Relaxed structures: Fm-3m NaBr(100) on P-4m2 AlInP2(100) [zincblende (110)]

4 cells of NaBr(100) on 3 of AlInP2(100), with [001] along [001]; the film is strained by +1.9% and −3.4% in the plane and +0.6% along its normal. The learned potential PET-MAD placed the film on the substrate, for up to three pairs of terminations. DFT then relaxed up to 6 Å on each side of the interface, with the rest of the substrate held and the rest of the film rigid, and the same atoms of each slab alone.

The interface (15 Al, 28 Br, 15 In, 28 Na and 30 P atoms), relaxed in r2SCAN+rVV10:
116
Lattice="0 5.688 0 -11.9988 0 0 0 0 53.76" pbc="T T F"
P -8.002 1.447 7.182
P -4.002 1.447 7.182
P -0.003 1.447 7.182
Al -10.001 2.474 7.857
Al -6.002 2.474 7.857
Al -2.002 2.474 7.857
In -11.997 0.021 9.307
In -7.998 0.021 9.307
In -3.998 0.021 9.307
P -9.999 4.163 9.475
P -5.999 4.163 9.475
P -2 4.163 9.475
P -7.998 1.526 11.394
P -3.999 1.526 11.394
P 0.001 1.526 11.394
Al -9.998 2.829 11.452
Al -5.998 2.829 11.452
Al -1.999 2.829 11.452
In -7.999 0 13.423
In -4 0 13.423
In 0 0 13.423
P -9.999 4.138 13.423
P -5.999 4.138 13.423
P -2 4.138 13.423
P -7.999 1.55 15.423
P -4 1.55 15.423
P 0 1.55 15.423
Al -9.999 2.844 15.423
Al -5.999 2.844 15.423
Al -2 2.844 15.423
In -7.999 0 17.423
In -4 0 17.423
In 0 0 17.423
P -9.999 4.138 17.423
P -5.999 4.138 17.423
P -2 4.138 17.423
P -7.999 1.55 19.423
P -4 1.55 19.423
P 0 1.55 19.423
Al -9.999 2.844 19.423
Al -5.999 2.844 19.423
Al -2 2.844 19.423
In -4 0 21.427
P -9.999 4.115 21.441
P -6.001 4.13 21.415
P -1.999 4.129 21.416
In -11.997 5.682 21.413
In -8.001 5.683 21.414
P -7.984 1.554 23.445
P -4 1.568 23.434
P -0.016 1.552 23.445
Al -9.999 2.823 23.475
Al -5.98 2.882 23.459
Al -2.02 2.879 23.458
In -7.991 5.303 25.024
In -0.01 5.298 25.022
In -4 5.468 25.187
P -9.999 3.953 25.549
P -5.97 3.978 25.533
P -2.032 3.976 25.532
Br -3.973 0.865 27.933
Na -3.959 3.701 28.47
Br -9.957 0.879 28.607
Na -9.96 3.715 28.627
Na -6.983 0.918 28.818
Na -0.934 0.919 28.821
Br -6.978 3.755 28.935
Br -0.943 3.756 28.926
Na -9.957 0.887 31.629
Br -3.959 3.725 31.587
Br -6.915 0.896 31.74
Br -1.004 0.896 31.738
Br -9.961 3.731 31.721
Na -3.961 0.88 31.777
Na -6.98 3.74 31.766
Na -0.941 3.74 31.762
Br -9.959 0.891 34.681
Na -6.96 0.891 34.681
Br -3.96 0.891 34.681
Na -0.96 0.891 34.681
Na -9.959 3.734 34.681
Br -6.96 3.734 34.681
Na -3.96 3.734 34.681
Br -0.96 3.734 34.681
Na -9.959 0.891 37.644
Br -6.96 0.891 37.644
Na -3.96 0.891 37.644
Br -0.96 0.891 37.644
Br -9.959 3.734 37.644
Na -6.96 3.734 37.644
Br -3.96 3.734 37.644
Na -0.96 3.734 37.644
Br -9.959 0.891 40.606
Na -6.96 0.891 40.606
Br -3.96 0.891 40.606
Na -0.96 0.891 40.606
Na -9.959 3.734 40.606
Br -6.96 3.734 40.606
Na -3.96 3.734 40.606
Br -0.96 3.734 40.606
Na -9.946 0.896 43.588
Br -6.957 0.892 43.551
Na -3.947 0.896 43.588
Br -0.958 0.892 43.551
Br -9.957 3.736 43.551
Na -6.946 3.74 43.588
Br -3.958 3.736 43.551
Na -0.947 3.74 43.588
Na -6.953 0.892 46.458
Na -0.954 0.892 46.458
Na -9.953 3.736 46.458
Na -3.953 3.736 46.458
Br -9.953 0.891 46.596
Br -3.954 0.891 46.596
Br -6.954 3.735 46.596
Br -0.954 3.735 46.596

The strained slab of Fm-3m NaBr(100) alone (28 Br and 28 Na atoms), relaxed in r2SCAN+rVV10:
56
Lattice="0 5.688 0 -11.9988 0 0 0 0 32" pbc="T T F"
Br -3.951 0.886 7.046
Br -9.95 0.886 7.062
Br -6.95 3.729 7.063
Br -0.951 3.73 7.063
Na -6.947 0.887 7.201
Na -0.952 0.887 7.202
Na -9.953 3.73 7.209
Na -3.952 3.731 7.203
Na -9.954 0.886 10.054
Br -6.957 0.885 10.099
Na -3.956 0.886 10.058
Br -0.955 0.886 10.1
Br -9.955 3.729 10.1
Na -6.958 3.731 10.051
Br -3.956 3.73 10.1
Na -0.955 3.731 10.05
Br -9.961 0.886 13.04
Na -6.961 0.886 13.04
Br -3.961 0.886 13.04
Na -0.961 0.886 13.04
Na -9.961 3.73 13.04
Br -6.961 3.73 13.04
Na -3.961 3.73 13.04
Br -0.961 3.73 13.04
Na -9.961 0.886 16.002
Br -6.961 0.886 16.002
Na -3.961 0.886 16.002
Br -0.961 0.886 16.002
Br -9.961 3.73 16.002
Na -6.961 3.73 16.002
Br -3.961 3.73 16.002
Na -0.961 3.73 16.002
Br -9.961 0.886 18.965
Na -6.961 0.886 18.965
Br -3.961 0.886 18.965
Na -0.961 0.886 18.965
Na -9.961 3.73 18.965
Br -6.961 3.73 18.965
Na -3.961 3.73 18.965
Br -0.961 3.73 18.965
Na -9.947 0.891 21.946
Br -6.959 0.887 21.909
Na -3.948 0.891 21.946
Br -0.959 0.887 21.909
Br -9.959 3.732 21.909
Na -6.948 3.735 21.946
Br -3.959 3.732 21.909
Na -0.948 3.735 21.946
Na -6.954 0.887 24.816
Na -0.955 0.887 24.816
Na -9.954 3.731 24.816
Na -3.955 3.731 24.816
Br -9.955 0.886 24.954
Br -3.955 0.886 24.954
Br -6.955 3.73 24.954
Br -0.956 3.73 24.954

The interface (15 Al, 28 Br, 15 In, 28 Na and 30 P atoms), relaxed in r2SCAN+rVV10:
116
Lattice="0 5.688 0 -11.9988 0 0 0 0 53.76" pbc="T T F"
P -10.004 3.938 7.168
P -6.004 3.938 7.168
P -2.005 3.938 7.168
In -8.005 5.266 7.751
In -4.005 5.266 7.751
In -0.006 5.266 7.751
P -8 1.528 9.306
P -4 1.528 9.306
P 0 1.528 9.306
Al -9.998 2.82 9.257
Al -5.999 2.82 9.257
Al -1.999 2.82 9.257
P -9.998 4.105 11.299
P -5.998 4.105 11.299
P -1.999 4.105 11.299
In -11.997 5.67 11.347
In -7.997 5.67 11.347
In -3.997 5.67 11.347
P -7.999 1.55 13.314
P -4 1.55 13.314
P 0 1.55 13.314
Al -9.999 2.844 13.314
Al -5.999 2.844 13.314
Al -2 2.844 13.314
In -7.999 0 15.314
In -4 0 15.314
In 0 0 15.314
P -9.999 4.138 15.314
P -5.999 4.138 15.314
P -2 4.138 15.314
P -7.999 1.55 17.314
P -4 1.55 17.314
P 0 1.55 17.314
Al -9.999 2.844 17.314
Al -5.999 2.844 17.314
Al -2 2.844 17.314
In -7.999 0 19.314
In -4 0 19.314
In 0 0 19.314
P -9.999 4.138 19.314
P -5.999 4.138 19.314
P -2 4.138 19.314
P -4 1.533 21.339
P -0.001 1.537 21.331
Al -9.997 2.831 21.285
Al -6.002 2.827 21.284
Al -2 2.845 21.307
P -7.999 1.516 21.36
P -10.023 4.167 23.266
P -5.982 4.153 23.272
P -1.996 4.166 23.3
In -3.974 0.033 23.411
In -0.025 0.054 23.411
In -8 5.671 23.424
Al -10.02 2.472 24.867
Al -5.987 2.451 24.87
Al -1.997 2.694 25.138
P -3.989 1.449 25.522
P -8.008 1.452 25.544
P -0.005 1.456 25.527
Br -2.09 3.888 27.429
Na -2.354 1.019 28.234
Na -8.376 0.998 28.53
Na -11.3 3.848 28.726
Br -8.396 3.852 28.684
Na -5.517 3.856 28.795
Br -5.324 1.006 28.897
Br -11.391 0.999 28.982
Br -2.384 1.001 31.593
Br -8.359 1.006 31.735
Na -5.386 1.005 31.736
Br -11.43 3.847 31.748
Br -5.325 3.849 31.734
Na -8.398 3.85 31.651
Na -11.353 1.003 31.771
Na -2.367 3.844 31.821
Br -11.377 1.005 34.689
Na -8.377 1.005 34.689
Br -5.378 1.005 34.689
Na -2.378 1.005 34.689
Na -11.377 3.849 34.689
Br -8.377 3.849 34.689
Na -5.378 3.849 34.689
Br -2.378 3.849 34.689
Na -11.377 1.005 37.651
Br -8.377 1.005 37.651
Na -5.378 1.005 37.651
Br -2.378 1.005 37.651
Br -11.377 3.849 37.651
Na -8.377 3.849 37.651
Br -5.378 3.849 37.651
Na -2.378 3.849 37.651
Br -11.377 1.005 40.614
Na -8.377 1.005 40.614
Br -5.378 1.005 40.614
Na -2.378 1.005 40.614
Na -11.377 3.849 40.614
Br -8.377 3.849 40.614
Na -5.378 3.849 40.614
Br -2.378 3.849 40.614
Na -11.364 1.01 43.595
Br -8.375 1.006 43.558
Na -5.365 1.01 43.595
Br -2.376 1.006 43.558
Br -11.375 3.85 43.558
Na -8.364 3.854 43.595
Br -5.376 3.85 43.558
Na -2.365 3.854 43.595
Na -8.371 1.006 46.465
Na -2.371 1.006 46.465
Na -11.37 3.85 46.465
Na -5.371 3.85 46.465
Br -11.371 1.005 46.603
Br -5.372 1.005 46.603
Br -8.371 3.849 46.603
Br -2.372 3.849 46.603
